Relaxed point defects in RuMg31O40Zn8 (Cmmm)

Each is one defect in a periodic cell, named by the atoms that it adds and removes. Nearby atoms may have rearranged, and its site needn't be the most stable one. Unless it was free, the lattice is the bulk crystal's, which may come from another functional.

One interstitial H atom (HMg62O80Ru2Zn16, charge +1), loosely relaxed in r2SCAN:
161
Lattice="0 -8.4406 0 -8.4463 0 0 0 0 -21.113" pbc="T T T"
Ru -8.401 -8.407 -21.071
O -2.058 -8.425 -21.088
O -6.392 -4.213 -21.091
O -8.436 -2.083 -21.102
Mg -2.121 -2.122 -21.11
H -7.49 -7.616 -20.166
O -6.381 -6.397 -19.043
Mg -4.233 -6.329 -18.998
O -2.132 -6.318 -19.007
Mg -0.062 -6.305 -18.96
Zn -6.368 -4.228 -18.971
Zn -2.14 -4.225 -18.973
O -0.007 -4.222 -19
O -6.348 -2.087 -19.009
Mg -4.23 -2.136 -18.993
O -2.134 -2.142 -19.002
Mg -0.021 -2.13 -18.965
O -4.225 -0.005 -19.005
O -4.277 -4.236 -18.944
Zn -6.281 -0.05 -18.902
O -0.118 -0.062 -18.913
Zn -2.168 -0.019 -18.943
Mg -6.354 -6.34 -16.86
O -4.248 -6.344 -16.891
Mg -2.135 -6.336 -16.861
O -0.018 -6.338 -16.886
O -6.358 -4.236 -16.892
O -2.131 -4.232 -16.878
Mg -0.021 -4.225 -16.856
Mg -6.348 -2.128 -16.856
O -4.243 -2.115 -16.884
Mg -2.13 -2.125 -16.862
O -0.014 -2.122 -16.873
O -6.356 -0.009 -16.871
O -2.137 -0.008 -16.864
Mg -4.245 -4.23 -16.85
Mg -4.233 -0.009 -16.845
Mg -0.027 -0.011 -16.828
O -6.351 -6.341 -14.772
Mg -4.24 -6.34 -14.757
O -2.129 -6.34 -14.77
Mg -0.017 -6.336 -14.756
O -4.245 -4.23 -14.77
O -0.016 -4.231 -14.767
O -6.348 -2.123 -14.77
Mg -4.237 -2.119 -14.757
O -2.127 -2.122 -14.769
Mg -0.015 -2.123 -14.753
O -4.244 -0.008 -14.765
O -0.016 -0.008 -14.763
Zn -6.358 -4.238 -14.735
Zn -2.134 -4.236 -14.735
Zn -6.355 -0.016 -14.728
Zn -2.136 -0.016 -14.732
Mg -6.342 -6.335 -12.653
O -4.231 -6.335 -12.671
Mg -2.119 -6.335 -12.654
O -0.008 -6.335 -12.671
Mg -4.232 -4.225 -12.653
Mg -0.008 -4.225 -12.651
Mg -6.341 -2.116 -12.653
O -4.23 -2.115 -12.67
Mg -2.118 -2.115 -12.654
O -0.007 -2.115 -12.669
Mg -4.231 -0.004 -12.651
Mg -0.008 -0.004 -12.652
O -6.343 -4.225 -12.628
O -2.12 -4.225 -12.627
O -6.343 -0.004 -12.627
O -2.12 -0.004 -12.629
O -6.336 -6.331 -10.557
Mg -4.225 -6.331 -10.556
O -2.113 -6.331 -10.556
Mg -0.002 -6.33 -10.557
Mg -6.336 -4.221 -10.556
O -4.224 -4.221 -10.556
Mg -2.112 -4.221 -10.554
O -0.001 -4.221 -10.556
O -6.336 -2.111 -10.557
Mg -4.224 -2.111 -10.556
O -2.113 -2.111 -10.557
Mg -0.001 -2.111 -10.555
Mg -6.336 -0.001 -10.556
O -4.224 0 -10.557
Mg -2.113 0 -10.556
O -0.001 0 -10.557
Mg -8.441 -8.437 -8.459
O -6.329 -8.437 -8.487
Mg -4.218 -8.438 -8.458
O -2.107 -8.437 -8.487
Mg -6.331 -6.327 -8.457
Mg -2.108 -6.326 -8.456
Mg -8.441 -4.217 -8.457
O -6.33 -4.217 -8.485
Mg -4.218 -4.217 -8.457
O -2.106 -4.217 -8.484
Mg -6.33 -2.106 -8.457
Mg -2.107 -2.106 -8.457
O -8.442 -6.326 -8.445
O -4.219 -6.328 -8.444
O -8.442 -2.107 -8.444
O -4.218 -2.107 -8.444
Zn -6.312 -8.426 -6.379
Zn -2.092 -8.426 -6.378
Mg -8.435 -6.32 -6.356
Mg -4.212 -6.324 -6.354
Zn -6.316 -4.206 -6.377
Zn -2.09 -4.204 -6.374
Mg -8.434 -2.102 -6.355
Mg -4.21 -2.101 -6.354
O -8.429 -8.432 -6.347
O -4.208 -8.433 -6.342
O -6.325 -6.325 -6.342
O -2.099 -6.322 -6.342
O -8.432 -4.211 -6.342
O -4.207 -4.212 -6.348
O -6.324 -2.097 -6.342
O -2.098 -2.097 -6.342
Mg -8.43 -8.429 -4.275
Mg -4.201 -8.433 -4.253
Mg -8.43 -4.207 -4.25
Mg -4.205 -4.211 -4.268
Mg -6.319 -2.107 -4.25
O -6.327 -8.432 -4.223
O -2.082 -8.431 -4.232
O -8.434 -6.328 -4.224
Mg -6.321 -6.316 -4.248
O -4.211 -6.326 -4.235
Mg -2.102 -6.318 -4.249
O -6.322 -4.212 -4.245
O -2.091 -4.208 -4.236
O -8.433 -2.087 -4.223
O -4.208 -2.098 -4.233
Mg -2.099 -2.1 -4.246
Zn -6.276 -8.439 -2.179
Zn -2.111 -8.418 -2.159
Zn -6.311 -4.2 -2.154
O -4.188 -4.209 -2.174
O -8.414 -8.42 -2.059
O -4.185 -8.433 -2.12
Mg -8.441 -6.298 -2.144
O -6.32 -6.303 -2.116
Mg -4.204 -6.31 -2.137
O -2.105 -6.325 -2.117
O -8.431 -4.195 -2.115
Zn -2.082 -4.199 -2.15
Mg -8.426 -2.107 -2.136
O -6.319 -2.126 -2.12
Mg -4.202 -2.112 -2.129
O -2.088 -2.083 -2.103
Mg -6.295 -6.285 -0.054
O -0.054 -6.256 -0.058
O -6.254 -0.058 -0.117
Mg -4.198 -8.44 -0.012
O -4.219 -6.393 -0.004
Mg -2.132 -6.291 -0.014
Ru -4.219 -4.215 -0.004
O -2.052 -4.201 -0.012
Mg 0 -4.201 -0.005
Mg -6.302 -2.128 -0.014
O -4.203 -2.045 -0.002

One interstitial H atom (HMg62O80Ru2Zn16, charge -1), loosely relaxed in r2SCAN:
161
Lattice="0 -8.4406 0 -8.4463 0 0 0 0 -21.113" pbc="T T T"
H -7.874 -0.031 -19.814
Mg -0.02 -6.459 -18.978
O -6.338 -6.389 -18.993
Mg -4.214 -6.321 -19.002
O -2.126 -6.296 -18.995
O -8.421 -4.23 -18.975
Zn -6.368 -4.236 -18.98
Zn -2.075 -4.234 -18.983
O -2.121 -2.165 -18.996
O -6.338 -2.076 -18.991
Mg -4.214 -2.134 -19.002
Mg -0.018 -1.993 -18.979
Zn -6.302 -0.013 -19.02
O -4.181 -0.008 -18.979
Zn -2.138 -0.014 -18.99
O -4.264 -4.227 -18.941
O -0.31 -8.437 -18.457
Mg -2.109 -6.357 -16.854
Mg -6.35 -6.341 -16.865
O -4.236 -6.328 -16.855
O -6.335 -4.226 -16.859
Mg -4.227 -4.225 -16.859
Mg -0.009 -4.226 -16.864
Mg -6.349 -2.111 -16.866
O -4.235 -2.121 -16.855
Mg -2.11 -2.097 -16.854
O -0.001 -6.291 -16.777
O -2.126 -4.226 -16.847
O -0.001 -2.157 -16.781
O -6.327 -0.006 -16.842
Mg -4.24 -0.004 -16.841
O -2.22 -0.007 -16.686
Mg -0.023 -0.005 -16.645
Mg -4.231 -6.332 -14.752
Zn -6.352 -4.23 -14.75
Mg -4.231 -2.118 -14.752
O -6.338 -6.333 -14.728
O -2.124 -6.319 -14.71
Mg -0.008 -6.307 -14.72
O -4.243 -4.225 -14.738
Zn -2.125 -4.232 -14.748
O -0.005 -4.225 -14.703
O -6.338 -2.123 -14.729
O -2.124 -2.14 -14.71
Mg -0.007 -2.144 -14.721
O -8.436 -0.006 -14.665
Zn -6.326 -0.009 -14.725
O -4.267 -0.005 -14.699
Zn -2.152 -0.012 -14.689
Mg -4.229 -4.223 -12.653
Mg -6.336 -6.33 -12.647
O -4.228 -6.331 -12.64
Mg -2.119 -6.325 -12.642
O -0.003 -6.329 -12.63
O -6.337 -4.223 -12.6
O -2.119 -4.224 -12.592
Mg -0.004 -4.223 -12.636
Mg -6.336 -2.115 -12.647
O -4.228 -2.115 -12.64
Mg -2.118 -2.122 -12.642
O -0.003 -2.116 -12.631
Mg -8.445 -0.002 -12.632
O -6.339 -0.003 -12.588
Mg -4.236 -0.002 -12.637
O -2.12 -0.003 -12.599
Mg -4.225 -6.329 -10.554
Mg -0.001 -6.33 -10.551
Mg -6.334 -4.222 -10.553
Mg -2.116 -4.222 -10.551
Mg -4.226 -2.114 -10.554
Mg -0.001 -2.113 -10.552
O -6.335 -6.332 -10.548
O -2.114 -6.334 -10.548
O -4.225 -4.222 -10.549
O -0.001 -4.222 -10.547
O -6.335 -2.113 -10.548
O -2.114 -2.11 -10.547
Mg -6.335 -0.002 -10.549
O -4.223 -0.002 -10.548
Mg -2.115 -0.002 -10.549
O -0.005 -0.002 -10.547
Mg -6.333 -6.333 -8.46
O -4.224 -6.332 -8.46
Mg -2.114 -6.331 -8.46
O 0 -6.332 -8.462
Mg -8.445 -4.223 -8.465
O -6.333 -4.224 -8.498
Mg -4.223 -4.223 -8.459
O -2.112 -4.224 -8.5
Mg -6.333 -2.115 -8.46
O -4.223 -2.113 -8.46
Mg -2.113 -2.116 -8.46
O 0 -2.114 -8.463
Mg -8.445 -0.003 -8.464
O -6.335 -0.004 -8.501
Mg -4.227 -0.002 -8.463
O -2.114 -0.003 -8.494
Mg -8.444 -6.325 -6.375
O -6.33 -6.34 -6.378
Mg -4.221 -6.334 -6.364
O -2.112 -6.332 -6.385
O -8.437 -4.226 -6.392
Zn -6.328 -4.231 -6.37
O -4.219 -4.226 -6.379
Zn -2.103 -4.231 -6.37
Mg -8.443 -2.127 -6.375
O -6.329 -2.119 -6.378
Mg -4.22 -2.117 -6.363
O -2.111 -2.126 -6.385
O -8.436 -0.006 -6.4
Zn -6.32 -0.011 -6.376
O -4.234 -0.005 -6.387
Zn -2.128 -0.01 -6.385
Mg -0.005 -0.005 -4.355
O -8.44 -6.315 -4.309
Mg -6.329 -6.335 -4.259
O -4.219 -6.33 -4.277
Mg -2.107 -6.336 -4.263
Mg -8.438 -4.227 -4.268
O -6.322 -4.227 -4.279
Mg -4.216 -4.225 -4.269
O -2.108 -4.227 -4.28
O -8.439 -2.138 -4.308
Mg -6.328 -2.119 -4.26
O -4.217 -2.119 -4.276
Mg -2.106 -2.117 -4.263
O -6.317 -0.007 -4.276
Mg -4.215 -0.005 -4.263
O -2.135 -0.006 -4.338
O -0.095 -0.006 -2.427
Mg -8.44 -6.367 -2.165
O -6.315 -6.343 -2.161
O -2.104 -6.317 -2.155
O -8.416 -4.232 -2.179
O -4.216 -4.228 -2.199
Mg -8.438 -2.095 -2.166
O -6.314 -2.126 -2.163
O -2.103 -2.147 -2.155
Zn -6.353 -0.019 -2.155
O -4.16 -0.008 -2.185
Zn -2.092 -0.013 -2.172
Mg -4.206 -6.332 -2.133
Zn -6.332 -4.237 -2.138
Zn -2.078 -4.237 -2.136
Mg -4.205 -2.124 -2.132
Ru -8.25 -0.017 -0.192
O -8.406 -6.267 -0.053
O -8.405 -2.201 -0.059
O -6.1 -0.009 -0.117
Mg -6.312 -6.358 -0.02
O -4.183 -6.394 -0.014
Mg -2.059 -6.342 -0.017
Mg -8.408 -4.231 -0.005
O -6.349 -4.23 -0.001
Ru -4.192 -4.228 -0.011
O -2.018 -4.23 -0.021
Mg -6.311 -2.102 -0.02
O -4.182 -2.061 -0.014
Mg -2.057 -2.117 -0.017
Mg -4.135 -0.007 -0.044
O -2.071 -0.01 -0.038

One interstitial H atom (HMg62O80Ru2Zn16, atomic moments summing to 1 μB), loosely relaxed in r2SCAN:
161
Lattice="0 -8.4406 0 -8.4463 0 0 0 0 -21.113" pbc="T T T"
O -2.071 -8.418 -21.104
O -6.371 -4.213 -21.096
H -7.621 -7.863 -19.928
O -4.221 -8.439 -18.993
O -6.346 -6.365 -18.992
Mg -0.042 -6.361 -18.952
Mg -4.23 -6.316 -18.998
O -2.129 -6.3 -18.995
O -8.443 -4.218 -18.982
Zn -6.368 -4.224 -18.973
Zn -2.117 -4.216 -18.982
O -6.345 -2.067 -19
Mg -4.226 -2.128 -18.999
O -2.137 -2.146 -18.994
Mg -0.022 -2.076 -18.96
O -4.273 -4.221 -18.94
Zn -6.302 -0.031 -18.894
Zn -2.151 -0.005 -18.946
O -0.2 -0.067 -18.65
Mg -6.351 -6.329 -16.853
O -4.243 -6.331 -16.865
Mg -2.131 -6.332 -16.851
O -6.348 -4.222 -16.866
Mg -4.239 -4.221 -16.851
O -2.133 -4.223 -16.858
Mg -0.019 -4.221 -16.85
O -4.243 -2.112 -16.865
Mg -2.125 -2.111 -16.855
O -0.016 -6.312 -16.83
Mg -6.352 -2.119 -16.846
O -0.011 -2.144 -16.813
O -6.338 -0.003 -16.835
Mg -4.237 -0.002 -16.833
O -2.18 0.001 -16.782
Mg -0.035 -0.007 -16.738
O -6.347 -6.33 -14.745
Mg -4.238 -6.33 -14.75
O -2.128 -6.323 -14.739
Mg -0.014 -6.319 -14.737
Zn -6.357 -4.224 -14.735
O -4.246 -4.222 -14.75
Zn -2.131 -4.222 -14.737
O -0.014 -4.225 -14.73
O -6.345 -2.116 -14.741
Mg -4.236 -2.114 -14.75
O -2.128 -2.12 -14.738
Mg -0.014 -2.128 -14.734
Zn -6.346 -0.003 -14.713
O -4.256 -0.001 -14.728
Zn -2.146 -0.002 -14.712
O -0.01 -0.001 -14.713
O -4.232 -6.329 -12.654
Mg -4.232 -4.22 -12.65
O -4.231 -2.111 -12.654
Mg -6.341 -6.329 -12.647
Mg -2.121 -6.327 -12.648
O -0.008 -6.33 -12.649
O -6.342 -4.221 -12.611
O -2.121 -4.221 -12.611
Mg -0.008 -4.222 -12.642
Mg -6.341 -2.113 -12.647
Mg -2.121 -2.114 -12.648
O -0.007 -2.113 -12.649
O -6.344 0 -12.605
Mg -4.234 0 -12.642
O -2.122 0 -12.612
Mg -0.008 0 -12.64
O -4.226 -8.44 -10.554
O -6.337 -6.329 -10.553
Mg -4.226 -6.328 -10.555
O -2.115 -6.33 -10.554
Mg -0.003 -6.329 -10.553
Mg -6.336 -4.22 -10.554
O -4.226 -4.219 -10.554
Mg -2.115 -4.22 -10.555
O -0.003 -4.22 -10.553
O -6.337 -2.11 -10.553
Mg -4.226 -2.111 -10.555
O -2.115 -2.109 -10.554
Mg -0.003 -2.11 -10.554
Mg -6.338 0.001 -10.553
Mg -2.115 0.001 -10.554
O -0.005 0.001 -10.553
Mg -8.444 -8.439 -8.463
O -6.332 -8.439 -8.499
Mg -4.221 -8.439 -8.463
O -2.11 -8.438 -8.496
O -8.444 -6.329 -8.456
Mg -6.332 -6.328 -8.461
O -4.221 -6.329 -8.455
Mg -2.111 -6.327 -8.461
Mg -8.444 -4.219 -8.463
O -6.332 -4.219 -8.496
Mg -4.22 -4.218 -8.461
O -2.11 -4.218 -8.498
O -8.444 -2.109 -8.456
Mg -6.332 -2.109 -8.461
O -4.221 -2.108 -8.456
Mg -2.11 -2.109 -8.461
O -8.43 -8.437 -6.378
Zn -6.316 -8.436 -6.385
O -4.216 -8.437 -6.371
Zn -2.105 -8.435 -6.385
Mg -8.439 -6.322 -6.367
O -6.326 -6.329 -6.368
Mg -4.215 -6.327 -6.363
O -2.104 -6.323 -6.369
O -8.434 -4.217 -6.373
Zn -6.323 -4.216 -6.38
O -4.211 -4.216 -6.369
Zn -2.096 -4.214 -6.378
Mg -8.438 -2.111 -6.368
O -6.325 -2.104 -6.368
Mg -4.214 -2.107 -6.363
O -2.104 -2.107 -6.37
Mg -8.44 -8.438 -4.31
O -6.311 -8.436 -4.266
Mg -4.197 -8.437 -4.267
O -2.104 -8.435 -4.291
O -8.435 -6.316 -4.273
Mg -6.321 -6.317 -4.263
O -4.211 -6.325 -4.261
Mg -2.103 -6.323 -4.261
Mg -8.432 -4.213 -4.266
O -6.318 -4.217 -4.273
Mg -4.207 -4.216 -4.273
O -2.098 -4.214 -4.263
O -8.434 -2.115 -4.278
Mg -6.32 -2.116 -4.264
O -4.208 -2.107 -4.26
Mg -2.1 -2.106 -4.259
O -0.01 -0.009 -2.292
Zn -6.292 -8.439 -2.215
O -4.161 -8.434 -2.162
Zn -2.089 -8.426 -2.168
Mg -8.437 -6.322 -2.166
O -8.426 -4.201 -2.152
O -4.188 -4.214 -2.188
Mg -8.425 -2.1 -2.163
O -6.314 -2.133 -2.152
O -6.318 -6.302 -2.149
Mg -4.204 -6.315 -2.137
O -2.1 -6.318 -2.14
Zn -6.317 -4.213 -2.148
Zn -2.077 -4.205 -2.146
Mg -4.2 -2.113 -2.134
O -2.092 -2.1 -2.13
O -6.209 -0.021 -0.201
Ru -8.344 -8.383 -0.064
O -0.004 -6.236 -0.074
Mg -4.186 -8.432 -0.03
O -4.21 -6.385 -0.009
Mg -6.32 -6.328 -0.027
Mg -2.1 -6.305 -0.016
Mg -8.427 -4.2 -0.009
Ru -4.209 -4.213 -0.006
O -2.035 -4.202 -0.019
O -8.417 -2.118 -0.012
Mg -6.31 -2.101 -0.026
Mg -2.093 -2.104 -0.005
O -4.198 -2.04 -0.01
